Relaxed surfaces of CuAlHg2S4 (I-42m)

Miller indices refer to the conventional cell with roughly a = 5.6 Å, c = 11.1 Å. A slab's termination, or an adsorbate's site, needn't be the most stable one. Unless it was free, the lattice is the bulk crystal's, which may come from another functional.

A (001) slab (3 Al, 3 Cu, 6 Hg and 12 S atoms), relaxed in r2SCAN+rVV10:
24
Lattice="5.5081 0 0 0 5.5081 0 0 0 31.2247" pbc="T T F"
Hg 0 2.754 8.27
S 3.816 1.208 8.603
S 1.693 4.3 8.603
Cu 0 0 9.801
Al 2.754 2.754 9.927
S 1.349 1.412 11.124
S 4.159 4.096 11.124
Hg 2.754 0 12.712
Hg 0 2.754 12.819
S 4.13 1.345 14.407
S 1.378 4.163 14.407
Al 0 0 15.612
Cu 2.754 2.754 15.612
S 1.378 1.345 16.818
S 4.13 4.163 16.818
Hg 0 2.754 18.405
Hg 2.754 0 18.513
S 4.159 1.412 20.101
S 1.349 4.096 20.101
Al 2.754 2.754 21.298
Cu 0 0 21.423
S 1.693 1.208 22.621
S 3.816 4.3 22.621
Hg 0 2.754 22.955

A (001) slab (3 Al, 3 Cu, 6 Hg and 12 S atoms), relaxed in r2SCAN+rVV10 with the first 8 atoms held:
24
Lattice="5.5081 0 0 0 5.5081 0 0 0 29.5827" pbc="T T F"
Hg 2.754 0 12.765
Hg 0 2.754 12.765
S 4.115 1.393 14.407
S 1.393 4.115 14.407
Cu 0 0 15.612
Al 2.754 2.754 15.612
S 1.393 1.393 16.818
S 4.115 4.115 16.818
Hg 2.754 0 6.861
Hg 0 2.754 6.861
S 4.155 1.353 8.719
S 1.353 4.155 8.719
Cu 2.754 2.754 9.825
Al 0 0 9.917
S 1.368 1.368 11.128
S 4.141 4.141 11.128
Hg 2.754 0 18.485
Hg 0 2.754 18.485
S 4.129 1.379 20.091
S 1.379 4.129 20.091
Al 0 0 21.353
Cu 2.754 2.754 21.425
S 1.368 1.368 22.426
S 4.14 4.14 22.426

A (101) slab (6 Al, 6 Cu, 12 Hg and 24 S atoms), relaxed in r2SCAN+rVV10:
48
Lattice="5.5081 0 0 0 12.6518 0 0 0 29.0162" pbc="T T F"
S 0.811 4.493 7.521
S 3.95 10.877 7.652
Cu 0.062 12.194 8.126
Hg 2.627 3.614 8.654
S 1.752 0.685 8.771
S 4.136 6.85 8.782
Hg 5.245 9.042 8.756
Al 0.004 5.196 9.467
Al 2.832 11.495 9.512
S 1.504 9.807 10.323
S 4.249 3.465 10.371
Hg 0.097 1.254 10.584
Hg 2.836 7.637 10.811
S 1.381 5.616 11.257
S 4.168 11.944 11.316
Cu 2.756 3.909 12.088
Cu 0.05 10.263 12.072
S 1.316 2.227 12.692
S 4.149 8.575 12.783
Hg 2.756 0.214 13.228
Hg 0.006 6.465 13.226
S 4.152 4.415 13.848
S 1.432 10.758 13.842
Al 0.016 2.718 14.487
Al 2.771 9.065 14.529
S 4.186 1.025 15.174
S 1.398 7.369 15.168
Hg 2.76 5.319 15.79
Hg 0.002 11.57 15.788
S 1.395 3.208 16.233
S 4.07 9.556 16.325
Cu 2.804 1.521 16.945
Cu 0.002 7.875 16.928
S 1.414 12.491 17.7
S 4.135 6.167 17.76
Hg 0.082 4.147 18.205
Hg 2.851 10.53 18.432
S 1.495 8.319 18.646
S 4.258 1.976 18.694
Al 0.078 0.288 19.504
Al 2.758 6.588 19.549
S 1.382 4.933 20.234
S 4.506 11.099 20.245
Hg 2.491 2.741 20.26
Hg 5.381 8.17 20.362
Cu 2.816 12.241 20.89
S 1.196 0.907 21.364
S 3.565 7.29 21.495

A (110) slab (3 Al, 3 Cu, 6 Hg and 12 S atoms), relaxed in r2SCAN+rVV10:
24
Lattice="6.8994 0 0 -2.502 6.4298 0 0 0 25.8245" pbc="T T F"
S 3.107 2.607 6.961
Hg 3.895 0.595 7.74
S -0.017 2.302 8.707
Al 2.093 3.055 8.893
S 2.401 5.375 9.07
Cu 6.759 0.251 9.549
Hg 5.642 2.986 10.741
S 3.104 2.503 10.897
S -1.431 5.593 11.049
Hg 3.472 0 11.09
S -0.043 2.19 12.912
Cu 2.085 3.079 12.912
S 2.358 5.39 12.912
Al -2.464 6.353 12.912
Hg 3.472 0 14.735
S -1.431 5.593 14.775
S 3.104 2.503 14.927
Hg 5.642 2.986 15.084
Cu 6.759 0.251 16.276
S 2.401 5.375 16.754
Al 2.093 3.055 16.931
S -0.017 2.302 17.118
Hg 3.895 0.595 18.084
S 3.107 2.607 18.864

A (100) slab (4 Al, 4 Cu, 8 Hg and 16 S atoms), relaxed in r2SCAN+rVV10:
32
Lattice="5.5081 0 0 0 11.3898 0 0 0 25.1243" pbc="T T F"
S 1.958 1.577 6.891
S 3.551 9.813 6.891
Al 2.754 0 8.238
Hg 0.161 1.864 8.314
Hg 5.347 9.526 8.314
Cu 2.754 5.695 9.565
S 1.078 4.381 9.73
S 4.43 7.009 9.73
S 4.034 1.136 9.856
S 1.475 10.254 9.856
Hg 2.706 3.015 11.082
Hg 2.803 8.375 11.082
Al 0 5.695 11.23
Cu 0 0 11.255
S 1.423 1.258 12.539
S 4.085 10.131 12.539
S 4.178 4.436 12.585
S 1.331 6.953 12.585
Al 2.754 0 13.895
Cu 2.754 5.695 13.87
Hg 5.46 2.68 14.043
Hg 0.048 8.71 14.043
S 1.279 4.559 15.268
S 4.229 6.831 15.268
S 3.832 1.314 15.394
S 1.676 10.075 15.394
Cu 0 0 15.559
Hg 2.915 3.831 16.811
Hg 2.593 7.559 16.811
Al 0 5.695 16.886
S 4.712 4.118 18.233
S 0.797 7.272 18.233
